Relaxed structures from a DFT study of Nb(N(CH3)2)3 adsorbed on Si-terminated NbSi2(10-12)

They can include metastable forms and reference structures, such as a clean host or a free molecule. Learned potentials proposed many of the starting structures, and made any amorphous part.

A slab (C6H18N3Nb37Si80), relaxed in rev-vdW-DF2 with the first 60 atoms held:
144
Lattice="14.3393 0 0 -1.4309 14.2677 0 0 0 25" pbc="T T F"
Si 10.837 1.617 6
Si 6.56 2.243 6.037
Si -0.275 5.184 6
Si 9.787 5.81 6.037
Si 2.952 8.751 6
Si 13.014 9.377 6.037
Si 6.179 12.318 6
Si 1.902 12.944 6.037
Si 13.782 0.504 6.487
Si 2.67 4.071 6.487
Si 5.897 7.638 6.487
Si 9.124 11.205 6.487
Nb 8.364 0.541 6.881
Si 4.105 1.081 6.863
Nb 11.592 4.108 6.881
Si 7.332 4.648 6.863
Nb 0.479 7.675 6.881
Si 10.559 8.215 6.863
Nb 3.706 11.241 6.881
Si -0.553 11.782 6.863
Nb 0.284 2.986 7.313
Nb 3.511 6.553 7.313
Nb 6.738 10.12 7.313
Nb 9.965 13.687 7.313
Nb 1.702 0.082 7.744
Nb 4.929 3.648 7.744
Nb 8.156 7.215 7.744
Nb 11.384 10.782 7.744
Si 9.119 3.031 7.763
Si 12.346 6.598 7.763
Si 1.234 10.165 7.763
Si 4.461 13.732 7.763
Si 12.238 1.901 8.138
Si 1.126 5.468 8.138
Si 4.353 9.035 8.138
Si 7.58 12.602 8.138
Si 6.803 2.023 8.588
Si 2.526 2.649 8.626
Si 10.03 5.59 8.588
Si 5.753 6.216 8.626
Si 13.257 9.157 8.588
Si 8.981 9.783 8.626
Si 2.145 12.724 8.588
Si 12.208 13.35 8.626
Si 9.748 0.911 9.076
Si 12.975 4.478 9.076
Si 1.863 8.045 9.076
Si 5.09 11.611 9.076
Nb 4.331 0.947 9.47
Si 0.071 1.487 9.451
Nb 7.558 4.514 9.47
Si 3.298 5.054 9.451
Nb 10.785 8.081 9.47
Si 6.525 8.621 9.451
Nb -0.327 11.648 9.47
Si 9.753 12.188 9.451
Nb 10.589 3.393 9.901
Nb -0.523 6.959 9.901
Nb 2.704 10.526 9.901
Nb 5.931 14.093 9.901
Si 5.082 3.418 10.315
Nb 0.899 4.053 10.328
Si 8.293 6.98 10.308
Nb 4.115 7.632 10.315
Si 11.522 10.578 10.318
Nb 7.343 11.201 10.31
Si 0.441 14.144 10.321
Nb 12.024 0.537 10.439
Si 8.175 2.303 10.694
Si 11.446 5.858 10.743
Si 0.34 9.444 10.745
Si 3.563 13.012 10.706
Si 1.726 6.628 11.145
Si 12.505 13.115 11.115
Si 2.751 2.425 11.233
Si 12.881 3.154 11.169
Si 5.953 5.995 11.245
Si 9.171 9.567 11.224
Si 4.949 10.196 11.17
Si 8.195 13.787 11.217
Si 5.692 1.335 11.717
Si 8.98 4.873 11.733
Si 12.207 8.509 11.658
Si 1.067 12.027 11.656
Nb 0.354 1.372 12.014
Nb 3.544 4.929 12.017
Nb 6.754 8.518 12.043
Nb 9.972 12.052 12.044
Si 10.264 1.901 12.1
Si 13.685 5.434 12.119
Si 2.57 9.049 12.24
Si 5.809 12.603 12.21
Nb 3.361 0.2 12.41
Nb 6.585 3.773 12.397
Nb 9.779 7.351 12.369
Nb 13.014 10.939 12.417
Nb 7.934 0.889 12.873
Si 4.379 7.409 12.939
Si 7.627 10.902 12.95
Nb 3.294 11.6 12.861
Si 1.145 3.817 13.035
Nb 11.274 4.427 13.018
Nb 0.096 8.02 12.989
Si 12.384 1.899 13.129
Si 4.167 2.642 13.226
Si 7.439 6.199 13.191
Si 10.607 9.753 13.199
Si 11.462 13.859 13.194
Si -0.424 13.344 13.26
Si 1.896 6.183 13.508
Si 11.989 6.917 13.469
Si 8.868 3.288 13.626
Si 4.972 9.816 13.578
Si 1.018 10.518 13.588
Si 8.049 13.237 13.594
Si 4.247 13.993 13.6
Nb -0.464 5.652 14.755
N 12.025 4.449 15.228
N -0.06 7.786 15.27
H 13.202 2.681 15.475
H 12.232 8.413 15.458
H 2.286 4.056 15.566
H 10.701 6.093 15.631
H 2.036 7.546 15.665
H 11.465 2.493 15.888
C 12.331 3.179 15.926
C 13.197 8.506 15.975
H 1.375 9.159 16.035
H -0.9 9.584 16.035
C 11.026 5.145 16.078
C 1.159 8.074 16.062
H 10.129 4.511 16.199
N 0.565 4.982 16.374
C 1.845 4.318 16.537
H 12.565 3.37 16.988
H 13.078 8.13 17.01
H 1.73 3.384 17.122
H 2.562 4.963 17.084
H 11.433 5.344 17.088
H 1.021 7.786 17.119
H 13.385 5.858 17.575
C -0.008 5.3 17.673
H -0.214 4.385 18.263
H 0.683 5.924 18.272

A slab (C6H18N3Nb37Si80), relaxed in rev-vdW-DF2 with the first 60 atoms held:
144
Lattice="14.3393 0 0 -1.4309 14.2677 0 0 0 25" pbc="T T F"
Si 10.837 1.617 6
Si 6.56 2.243 6.037
Si -0.275 5.184 6
Si 9.787 5.81 6.037
Si 2.952 8.751 6
Si 13.014 9.377 6.037
Si 6.179 12.318 6
Si 1.902 12.944 6.037
Si 13.782 0.504 6.487
Si 2.67 4.071 6.487
Si 5.897 7.638 6.487
Si 9.124 11.205 6.487
Nb 8.364 0.541 6.881
Si 4.105 1.081 6.863
Nb 11.592 4.108 6.881
Si 7.332 4.648 6.863
Nb 0.479 7.675 6.881
Si 10.559 8.215 6.863
Nb 3.706 11.241 6.881
Si -0.553 11.782 6.863
Nb 0.284 2.986 7.313
Nb 3.511 6.553 7.313
Nb 6.738 10.12 7.313
Nb 9.965 13.687 7.313
Nb 1.702 0.082 7.744
Nb 4.929 3.648 7.744
Nb 8.156 7.215 7.744
Nb 11.384 10.782 7.744
Si 9.119 3.031 7.763
Si 12.346 6.598 7.763
Si 1.234 10.165 7.763
Si 4.461 13.732 7.763
Si 12.238 1.901 8.138
Si 1.126 5.468 8.138
Si 4.353 9.035 8.138
Si 7.58 12.602 8.138
Si 6.803 2.023 8.588
Si 2.526 2.649 8.626
Si 10.03 5.59 8.588
Si 5.753 6.216 8.626
Si 13.257 9.157 8.588
Si 8.981 9.783 8.626
Si 2.145 12.724 8.588
Si 12.208 13.35 8.626
Si 9.748 0.911 9.076
Si 12.975 4.478 9.076
Si 1.863 8.045 9.076
Si 5.09 11.611 9.076
Nb 4.331 0.947 9.47
Si 0.071 1.487 9.451
Nb 7.558 4.514 9.47
Si 3.298 5.054 9.451
Nb 10.785 8.081 9.47
Si 6.525 8.621 9.451
Nb -0.327 11.648 9.47
Si 9.753 12.188 9.451
Nb 10.589 3.393 9.901
Nb -0.523 6.959 9.901
Nb 2.704 10.526 9.901
Nb 5.931 14.093 9.901
Nb 12.014 0.473 10.293
Si 5.084 3.426 10.324
Nb 0.891 4.055 10.319
Si 8.313 6.99 10.326
Nb 4.121 7.634 10.309
Si 11.544 10.559 10.319
Nb 7.354 11.214 10.325
Si 0.432 14.124 10.319
Si 8.208 2.315 10.726
Si 11.439 5.88 10.729
Si 0.338 9.435 10.715
Si 3.573 12.999 10.716
Si 12.857 3.059 11.162
Si 1.722 6.634 11.179
Si 4.953 10.219 11.18
Si 12.414 13.121 11.243
Si 8.169 13.744 11.166
Si 2.729 2.432 11.257
Si 5.946 6.009 11.26
Si 9.171 9.569 11.268
Si 5.717 1.325 11.705
Si 8.938 4.897 11.72
Si 12.153 8.448 11.718
Si 1.048 12.026 11.709
Nb 0.331 1.378 12.041
Si 10.397 1.83 11.98
Nb 3.536 4.954 12.041
Nb 6.759 8.526 12.037
Nb 10.002 12.082 12.037
Si 13.684 5.449 12.221
Si 2.581 9.038 12.223
Si 5.817 12.596 12.269
Nb 3.362 0.205 12.4
Nb 6.584 3.781 12.421
Nb 9.796 7.335 12.414
Nb 13.034 10.899 12.405
Nb 11.191 4.362 12.823
Si 12.251 0.363 12.906
Nb 8.014 0.903 12.859
Si 4.39 7.39 12.944
Nb 0.068 8.015 12.866
Nb 3.302 11.594 12.871
Si 1.156 3.823 12.958
Si 7.646 11.015 12.957
Si 4.211 2.646 13.204
Si 7.413 6.215 13.217
Si 10.65 9.762 13.211
Si -0.474 13.342 13.194
Si 1.731 6.218 13.583
Si 12.138 6.806 13.588
Si 4.989 9.803 13.578
Si 1.03 10.427 13.604
Si 4.276 14.006 13.605
Si 13.003 2.662 13.734
Si 8.526 13.598 13.722
Si 8.737 3.307 13.849
Nb 10.645 1.827 14.484
H 10.888 13.005 15.365
H 13.655 0.415 15.525
N 12.852 2.378 15.546
N 8.904 13.747 15.511
H 10.292 5.013 15.646
N 9.068 3.286 15.673
H 12.47 4.44 15.855
H 6.854 14.065 15.947
H 7.539 1.852 15.973
C 10.031 12.971 16.051
C 13.647 1.307 16.164
H 9.745 11.911 16.177
H 0.356 1.632 16.304
C 9.559 4.519 16.302
C 12.967 3.6 16.36
C 7.736 13.593 16.398
C 8.014 2.689 16.506
H -0.31 3.869 16.515
H 8.728 5.227 16.477
H 7.508 12.522 16.56
H 7.23 3.434 16.738
H 10.335 13.368 17.034
H 13.23 1.041 17.15
H 12.499 3.446 17.347
H 10.039 4.297 17.271
H 7.937 14.056 17.378
H 8.433 2.318 17.457

A slab (C6H18N3Nb37Si80), relaxed in rev-vdW-DF2 with the first 60 atoms held:
144
Lattice="14.3393 0 0 -1.4309 14.2677 0 0 0 25" pbc="T T F"
Si 10.837 1.617 6
Si 6.56 2.243 6.037
Si -0.275 5.184 6
Si 9.787 5.81 6.037
Si 2.952 8.751 6
Si 13.014 9.377 6.037
Si 6.179 12.318 6
Si 1.902 12.944 6.037
Si 13.782 0.504 6.487
Si 2.67 4.071 6.487
Si 5.897 7.638 6.487
Si 9.124 11.205 6.487
Nb 8.364 0.541 6.881
Si 4.105 1.081 6.863
Nb 11.592 4.108 6.881
Si 7.332 4.648 6.863
Nb 0.479 7.675 6.881
Si 10.559 8.215 6.863
Nb 3.706 11.241 6.881
Si -0.553 11.782 6.863
Nb 0.284 2.986 7.313
Nb 3.511 6.553 7.313
Nb 6.738 10.12 7.313
Nb 9.965 13.687 7.313
Nb 1.702 0.082 7.744
Nb 4.929 3.648 7.744
Nb 8.156 7.215 7.744
Nb 11.384 10.782 7.744
Si 9.119 3.031 7.763
Si 12.346 6.598 7.763
Si 1.234 10.165 7.763
Si 4.461 13.732 7.763
Si 12.238 1.901 8.138
Si 1.126 5.468 8.138
Si 4.353 9.035 8.138
Si 7.58 12.602 8.138
Si 6.803 2.023 8.588
Si 2.526 2.649 8.626
Si 10.03 5.59 8.588
Si 5.753 6.216 8.626
Si 13.257 9.157 8.588
Si 8.981 9.783 8.626
Si 2.145 12.724 8.588
Si 12.208 13.35 8.626
Si 9.748 0.911 9.076
Si 12.975 4.478 9.076
Si 1.863 8.045 9.076
Si 5.09 11.611 9.076
Nb 4.331 0.947 9.47
Si 0.071 1.487 9.451
Nb 7.558 4.514 9.47
Si 3.298 5.054 9.451
Nb 10.785 8.081 9.47
Si 6.525 8.621 9.451
Nb -0.327 11.648 9.47
Si 9.753 12.188 9.451
Nb 10.589 3.393 9.901
Nb -0.523 6.959 9.901
Nb 2.704 10.526 9.901
Nb 5.931 14.093 9.901
Nb 12.002 0.49 10.318
Si 5.083 3.435 10.324
Nb 0.893 4.066 10.309
Si 8.319 6.991 10.319
Nb 4.127 7.649 10.327
Si 11.543 10.557 10.319
Nb 7.359 11.181 10.302
Si 0.42 14.123 10.321
Si 8.22 2.306 10.729
Si 11.451 5.868 10.712
Si 0.345 9.433 10.714
Si 3.552 13 10.71
Si 12.833 3.065 11.175
Si 1.726 6.648 11.179
Si 9.185 9.55 11.239
Si 4.944 10.192 11.166
Si 8.187 13.757 11.152
Si 2.711 2.438 11.265
Si 5.939 6.005 11.267
Si 12.396 13.125 11.26
Si 5.726 1.338 11.688
Si 8.929 4.88 11.713
Si 12.166 8.454 11.703
Si 1.053 12.025 11.71
Nb 0.295 1.38 12.048
Nb 3.531 4.957 12.043
Nb 6.774 8.531 12.03
Nb 9.978 12.069 12.038
Si 5.752 12.558 12.012
Si 10.444 1.9 12.217
Si 13.694 5.473 12.224
Si 2.583 9.033 12.257
Nb 3.356 0.209 12.404
Nb 6.573 3.77 12.412
Nb 9.815 7.331 12.403
Nb 13.048 10.902 12.402
Nb 7.972 0.826 12.846
Si 1.155 3.826 12.943
Nb 11.18 4.453 12.865
Nb 0.076 8.031 12.871
Si 7.561 11.072 12.938
Nb 3.36 11.606 12.867
Si 12.23 0.284 12.955
Si 4.409 7.461 12.959
Si 4.208 2.64 13.205
Si 7.431 6.204 13.196
Si 10.658 9.768 13.183
Si -0.454 13.346 13.203
Si 12.869 2.686 13.585
Si 8.905 3.266 13.608
Si 1.754 6.234 13.58
Si 12.143 6.866 13.606
Si 1.052 10.438 13.618
Si 4.173 14.004 13.634
Si 5.258 9.973 13.694
Si 8.387 13.455 13.696
Nb 5.951 12.527 14.698
H 7.679 9.383 15.287
H 9.139 11.112 15.401
N 5.681 10.078 15.466
N 8.313 13.062 15.475
H 9.166 0.788 15.923
H 6.554 8.217 16.023
C 6.819 9.289 15.964
H 3.663 10.477 15.996
C 9.182 12.013 16.027
H 5.26 0.27 16.127
H 10.234 12.354 16.057
C 9.837 0.009 16.312
H 10.872 0.401 16.305
H 4.195 8.794 16.295
C 4.504 9.855 16.333
N 5.318 13.086 16.551
H 7.109 9.627 16.974
C 4.34 14.077 16.98
H 8.873 11.758 17.054
H 4.746 10.104 17.376
H 8.131 14.046 17.351
H 6.681 11.74 17.465
H 6.261 0.614 17.564
H 3.577 13.611 17.634
C 5.925 12.49 17.733
H 5.16 12.002 18.366
H 6.409 13.261 18.363

A slab (C6H18N3Nb37Si80), relaxed in rev-vdW-DF2 with the first 60 atoms held:
144
Lattice="14.3393 0 0 -1.4309 14.2677 0 0 0 25" pbc="T T F"
Si 10.837 1.617 6
Si 6.56 2.243 6.037
Si -0.275 5.184 6
Si 9.787 5.81 6.037
Si 2.952 8.751 6
Si 13.014 9.377 6.037
Si 6.179 12.318 6
Si 1.902 12.944 6.037
Si 13.782 0.504 6.487
Si 2.67 4.071 6.487
Si 5.897 7.638 6.487
Si 9.124 11.205 6.487
Nb 8.364 0.541 6.881
Si 4.105 1.081 6.863
Nb 11.592 4.108 6.881
Si 7.332 4.648 6.863
Nb 0.479 7.675 6.881
Si 10.559 8.215 6.863
Nb 3.706 11.241 6.881
Si -0.553 11.782 6.863
Nb 0.284 2.986 7.313
Nb 3.511 6.553 7.313
Nb 6.738 10.12 7.313
Nb 9.965 13.687 7.313
Nb 1.702 0.082 7.744
Nb 4.929 3.648 7.744
Nb 8.156 7.215 7.744
Nb 11.384 10.782 7.744
Si 9.119 3.031 7.763
Si 12.346 6.598 7.763
Si 1.234 10.165 7.763
Si 4.461 13.732 7.763
Si 12.238 1.901 8.138
Si 1.126 5.468 8.138
Si 4.353 9.035 8.138
Si 7.58 12.602 8.138
Si 6.803 2.023 8.588
Si 2.526 2.649 8.626
Si 10.03 5.59 8.588
Si 5.753 6.216 8.626
Si 13.257 9.157 8.588
Si 8.981 9.783 8.626
Si 2.145 12.724 8.588
Si 12.208 13.35 8.626
Si 9.748 0.911 9.076
Si 12.975 4.478 9.076
Si 1.863 8.045 9.076
Si 5.09 11.611 9.076
Nb 4.331 0.947 9.47
Si 0.071 1.487 9.451
Nb 7.558 4.514 9.47
Si 3.298 5.054 9.451
Nb 10.785 8.081 9.47
Si 6.525 8.621 9.451
Nb -0.327 11.648 9.47
Si 9.753 12.188 9.451
Nb 10.589 3.393 9.901
Nb -0.523 6.959 9.901
Nb 2.704 10.526 9.901
Nb 5.931 14.093 9.901
Nb 12 0.496 10.308
Si 5.101 3.435 10.323
Si 8.303 6.99 10.32
Nb 4.129 7.622 10.329
Si 11.527 10.546 10.316
Nb 7.344 11.19 10.313
Si 0.407 14.142 10.322
Nb 0.911 4.101 10.436
Si 8.218 2.309 10.711
Si 11.398 5.869 10.693
Si 0.333 9.429 10.747
Si 3.564 13.017 10.714
Si 2.822 2.405 11.115
Si 4.957 10.182 11.131
Si 12.852 3.079 11.216
Si 1.763 6.721 11.17
Si 9.173 9.559 11.25
Si 12.401 13.128 11.239
Si 8.173 13.759 11.17
Si 5.97 5.995 11.251
Si 1.084 12.071 11.638
Si 5.711 1.302 11.692
Si 8.919 4.898 11.717
Si 12.213 8.443 11.737
Nb 0.287 1.345 12.046
Nb 3.579 4.939 12.013
Nb 6.753 8.506 12.03
Nb 9.979 12.079 12.047
Si 13.486 5.455 12.094
Si 2.544 9.001 12.092
Si 10.46 1.895 12.209
Si 5.787 12.606 12.209
Nb 3.331 0.221 12.426
Nb 6.585 3.763 12.412
Nb 9.817 7.339 12.395
Nb 13.022 10.913 12.393
Nb 3.323 11.565 12.825
Si 12.268 0.199 12.948
Nb 7.949 0.884 12.862
Nb 11.159 4.451 12.872
Si 7.578 10.975 12.946
Si 4.314 7.477 13.01
Nb 0.182 8.013 13.031
Si 1.259 5.447 13.115
Si 1.79 3.143 13.197
Si 7.41 6.207 13.218
Si 10.662 9.77 13.191
Si -0.477 13.309 13.207
Si 4.235 2.649 13.262
Si 12.706 2.529 13.594
Si 8.901 3.283 13.6
Si 12.1 6.843 13.617
Si 5.168 9.882 13.645
Si 0.923 10.618 13.565
Si 8.188 13.365 13.577
Si 4.247 13.977 13.606
Nb 2.668 9.261 14.767
N 0.943 7.918 15.17
H 2.496 6.457 15.34
N 5.029 9.544 15.445
H 5.419 7.453 15.463
H -0.647 9.278 15.597
H 4.865 11.625 15.845
H 0.9 5.914 15.921
C 1.582 6.784 15.865
H 6.807 8.47 15.937
H 1.256 12.027 15.876
C 5.709 8.363 16.008
C -0.131 8.424 16.057
H 6.493 10.934 16.125
H 13.465 7.627 16.23
C 5.407 10.746 16.222
N 2.308 10.297 16.477
C 1.59 11.521 16.789
H 1.843 7.063 16.904
H 0.279 8.743 17.031
H 5.442 8.242 17.071
H 5.179 10.605 17.287
H 0.705 11.314 17.424
H 2.241 12.219 17.352
H 3.368 8.769 17.509
C 2.761 9.667 17.709
H 1.9 9.352 18.332
H 3.364 10.358 18.328
